Relaxed crystal structures

Ti3Te (I-4), relaxed in r2SCAN:
{"group": "I-4", "cell": {"a": 10.478, "c": 5.354}, "sites": [["Ti", "8g", 0.0829, 0.0995, 0.194], ["Ti", "8g", 0.3521, 0.0131, 0.9839], ["Ti", "8g", 0.1924, 0.2151, 0.7792], ["Te", "8g", 0.2854, 0.0239, 0.4832]]}

Ti3Te (Pm-3n), relaxed in r2SCAN:
{"group": "Pm-3n", "cell": {"a": 5.189}, "sites": [["Ti", "6c", 0.25, 0, 0.5], ["Te", "2a", 0, 0, 0]]}

Ti3Te (Pm-3n), no spin, relaxed in r2SCAN:
{"group": "Pm-3n", "cell": {"a": 5.18}, "sites": [["Ti", "6c", 0.25, 0, 0.5], ["Te", "2a", 0, 0, 0]]}

Ti5SiTe2 (I4/mcm), relaxed in r2SCAN:
{"group": "I4/mcm", "cell": {"a": 10.349, "c": 5.13}, "sites": [["Ti", "4b", 0, 0.5, 0.25], ["Ti", "16k", 0.0724, 0.2088, 0], ["Si", "4a", 0, 0, 0.25], ["Te", "8h", 0.1643, 0.6643, 0]]}

Ti5GeTe2 (I4/mcm), relaxed in r2SCAN:
{"group": "I4/mcm", "cell": {"a": 10.366, "c": 5.19}, "sites": [["Ti", "4b", 0, 0.5, 0.25], ["Ti", "16k", 0.0731, 0.214, 0], ["Ge", "4a", 0, 0, 0.25], ["Te", "8h", 0.1644, 0.6644, 0]]}

Ti4MoBeTe2 (I4/mcm), relaxed in r2SCAN:
{"group": "I4/mcm", "cell": {"a": 10.173, "c": 5.182}, "sites": [["Mo", "4b", 0, 0.5, 0.25], ["Ti", "16k", 0.0695, 0.2057, 0], ["Be", "4a", 0, 0, 0.25], ["Te", "8h", 0.1666, 0.6666, 0]]}

Ti5BeTe2 (I4/mcm), relaxed in r2SCAN:
{"group": "I4/mcm", "cell": {"a": 10.261, "c": 5.133}, "sites": [["Ti", "4b", 0, 0.5, 0.25], ["Ti", "16k", 0.0703, 0.204, 0], ["Be", "4a", 0, 0, 0.25], ["Te", "8h", 0.1643, 0.6643, 0]]}

Ti4NbGaTe2 (C2/m), relaxed in r2SCAN:
{"group": "I2/m", "cell": {"a": 10.452, "b": 5.175, "c": 10.407, "beta": 89.96}, "sites": [["Ti", "4h", 0.5, 0.2507, 0], ["Ga", "4g", 0, 0.2513, 0], ["Nb", "4i", 0.0718, 0, 0.2197], ["Ti", "4i", 0.7857, 0, 0.076], ["Ti", "4i", 0.4285, 0, 0.7181], ["Ti", "4i", 0.7127, 0, 0.5787], ["Te", "4i", 0.1699, 0, 0.659], ["Te", "4i", 0.3351, 0, 0.1606]]}

Ti4NbAlTe2 (C2/m), relaxed in r2SCAN:
{"group": "I2/m", "cell": {"a": 10.471, "b": 5.206, "c": 10.418, "beta": 89.91}, "sites": [["Ti", "4h", 0.5, 0.2503, 0], ["Al", "4g", 0, 0.25, 0], ["Nb", "4i", 0.0728, 0, 0.2201], ["Ti", "4i", 0.7831, 0, 0.0764], ["Ti", "4i", 0.4277, 0, 0.7193], ["Ti", "4i", 0.7142, 0, 0.5789], ["Te", "4i", 0.169, 0, 0.6592], ["Te", "4i", 0.3355, 0, 0.1608]]}

Ti4VGaTe2 (I4/mcm), relaxed in r2SCAN:
{"group": "I4/mcm", "cell": {"a": 10.323, "c": 5.135}, "sites": [["V", "4b", 0, 0.5, 0.25], ["Ti", "16k", 0.0752, 0.2163, 0], ["Ga", "4a", 0, 0, 0.25], ["Te", "8h", 0.1618, 0.6618, 0]]}

Ti4VAlTe2 (I4/mcm), relaxed in r2SCAN:
{"group": "I4/mcm", "cell": {"a": 10.351, "c": 5.162}, "sites": [["Ti", "16k", 0.0759, 0.2179, 0], ["V", "4b", 0, 0.5, 0.25], ["Al", "4a", 0, 0, 0.25], ["Te", "8h", 0.1615, 0.6615, 0]]}
